Relaxed structures from a DFT study of these cases:
- Ni in place of one Ti atom 1.0 Å below the Si-terminated C54-TiSi2(111) surface; axes a < b < c
- Ni in place of one Ti atom 1.8 Å below the Si-terminated C54-TiSi2(111) surface; axes a < b < c
- Ni in place of one Ti atom 4.7 Å below the Si-terminated C54-TiSi2(111) surface; axes a < b < c

They can include metastable forms, forms that only their symmetry keeps from distorting, and reference structures, such as a clean host or a free molecule. Many lattices were held, and may come from another functional. Learned potentials proposed many of the starting structures, and made any amorphous part.

A slab (1 Ni, 36 Si and 17 Ti atoms), relaxed in rev-vdW-DF2 with the first 15 atoms held:
54
Lattice="7.6399 0 0 -3.5942 8.9087 0 0 0 24.4" pbc="T T F"
Si 1.923 2.756 5.5
Si -1.822 5.725 5.5
Si 2.073 8.695 5.5
Si 4.988 2.775 6.434
Si 1.243 5.744 6.434
Si -2.502 8.714 6.434
Ti 3.425 0.784 6.756
Ti -0.319 3.754 6.756
Ti 3.576 6.724 6.756
Ti 6.49 0.804 7.689
Ti 2.746 3.773 7.689
Ti -0.999 6.743 7.689
Si 1.183 1.783 8.011
Si 5.079 4.752 8.011
Si 1.334 7.722 8.011
Si 4.261 1.833 8.928
Si 0.52 4.802 8.922
Si 4.408 7.772 8.928
Si -1.101 2.864 9.207
Si 2.791 5.833 9.209
Si -0.948 8.805 9.215
Si 1.95 2.857 10.131
Si -1.797 5.828 10.141
Si 2.099 8.792 10.133
Ti 0.392 0.868 10.51
Ti 4.281 3.844 10.498
Ti 0.537 6.802 10.514
Ti 3.446 0.896 11.434
Ti -0.304 3.889 11.409
Ti 3.584 6.843 11.426
Si 5.806 1.814 11.71
Si 2.037 4.816 11.708
Si -1.725 7.794 11.711
Si 1.254 1.955 12.65
Si 5.114 4.92 12.697
Si 1.409 7.844 12.723
Si 7.254 0.005 12.945
Si 3.51 2.938 12.976
Si -0.226 5.905 13.029
Si -1.151 3.096 13.637
Si 2.827 5.928 13.744
Si -0.869 8.853 13.744
Ti 5.013 1.005 14.306
Ti 1.256 3.94 14.314
Ti -2.447 6.895 14.397
Ni 0.632 0.988 14.839
Ti 4.409 3.944 15.14
Ti 0.688 7.001 15.168
Si 3.094 8.206 15.444
Si 2.741 2.076 15.46
Si -0.865 5.039 15.55
Si -0.863 2.625 15.899
Si 2.958 5.893 16.098
Si -1.027 8.739 16.118

A slab (1 Ni, 36 Si and 17 Ti atoms), relaxed in rev-vdW-DF2 with the first 15 atoms held:
54
Lattice="7.6399 0 0 -3.5942 8.9087 0 0 0 24.4" pbc="T T F"
Si 1.923 2.756 5.5
Si -1.822 5.725 5.5
Si 2.073 8.695 5.5
Si 4.988 2.775 6.434
Si 1.243 5.744 6.434
Si -2.502 8.714 6.434
Ti 3.425 0.784 6.756
Ti -0.319 3.754 6.756
Ti 3.576 6.724 6.756
Ti 6.49 0.804 7.689
Ti 2.746 3.773 7.689
Ti -0.999 6.743 7.689
Si 1.183 1.783 8.011
Si 5.079 4.752 8.011
Si 1.334 7.722 8.011
Si 4.254 1.83 8.925
Si 0.513 4.799 8.929
Si 4.413 7.766 8.93
Si -1.099 2.866 9.209
Si 2.789 5.829 9.219
Si -0.953 8.794 9.206
Si 1.945 2.859 10.132
Si -1.803 5.83 10.149
Si 2.104 8.789 10.141
Ti 0.402 0.861 10.51
Ti 4.284 3.831 10.516
Ti 0.537 6.804 10.508
Ti 3.432 0.914 11.391
Ti -0.313 3.858 11.447
Ti 3.582 6.872 11.426
Si 5.788 1.851 11.651
Si 2.047 4.804 11.733
Si -1.691 7.782 11.758
Si 1.271 1.91 12.718
Si 5.167 4.855 12.729
Si 1.397 7.837 12.707
Si 3.52 2.973 12.976
Si -0.226 5.906 13.002
Si 3.715 8.888 12.991
Si 2.823 5.966 13.724
Si 2.762 0.01 13.788
Ni 5.024 0.981 13.833
Si -1.096 2.904 13.789
Ti -2.472 6.913 14.336
Ti 1.314 3.941 14.369
Ti 0.569 1.05 15.145
Ti 0.689 7.026 15.139
Ti 4.462 3.984 15.152
Si 2.98 1.993 15.503
Si -0.903 5.155 15.494
Si 2.89 8.212 15.497
Si 2.845 5.771 16.054
Si -0.914 2.881 16.177
Si -1.107 8.567 16.157

A slab (1 Ni, 36 Si and 17 Ti atoms), relaxed in rev-vdW-DF2 with the first 15 atoms held:
54
Lattice="7.6399 0 0 -3.5942 8.9087 0 0 0 24.4" pbc="T T F"
Si 1.923 2.756 5.5
Si -1.822 5.725 5.5
Si 2.073 8.695 5.5
Si 4.988 2.775 6.434
Si 1.243 5.744 6.434
Si -2.502 8.714 6.434
Ti 3.425 0.784 6.756
Ti -0.319 3.754 6.756
Ti 3.576 6.724 6.756
Ti 6.49 0.804 7.689
Ti 2.746 3.773 7.689
Ti -0.999 6.743 7.689
Si 1.183 1.783 8.011
Si 5.079 4.752 8.011
Si 1.334 7.722 8.011
Si 4.271 1.867 8.876
Si 0.522 4.797 8.915
Si 4.431 7.768 8.929
Si -1.101 2.858 9.209
Si 2.801 5.827 9.208
Si -0.958 8.83 9.206
Si 1.936 2.873 10.115
Si -1.787 5.846 10.126
Si 2.128 8.764 10.117
Ti 0.345 0.884 10.472
Ti 4.286 3.845 10.491
Ti 0.562 6.795 10.507
Ni 3.382 0.947 11.268
Ti -0.292 3.882 11.392
Ti 3.639 6.847 11.397
Si 5.73 1.816 11.721
Si 2.074 4.794 11.723
Si -1.626 7.816 11.712
Si 1.219 1.922 12.655
Si 5.189 4.876 12.692
Si 1.482 7.786 12.726
Si 3.554 2.929 12.887
Si 3.692 8.891 12.931
Si -0.208 5.933 12.95
Si -1.014 2.984 13.694
Si 2.911 5.915 13.729
Si 2.816 0.011 13.761
Ti 1.362 3.907 14.32
Ti -2.375 6.951 14.284
Ti 5.135 0.968 14.37
Ti 0.554 0.995 15.072
Ti 4.447 3.972 15.083
Ti 0.689 6.971 15.115
Si 2.89 2.022 15.374
Si -0.884 5.087 15.472
Si 3.031 8.003 15.466
Si -1.002 2.754 16.042
Si 2.828 5.669 16.082
Si -0.986 8.605 16.15
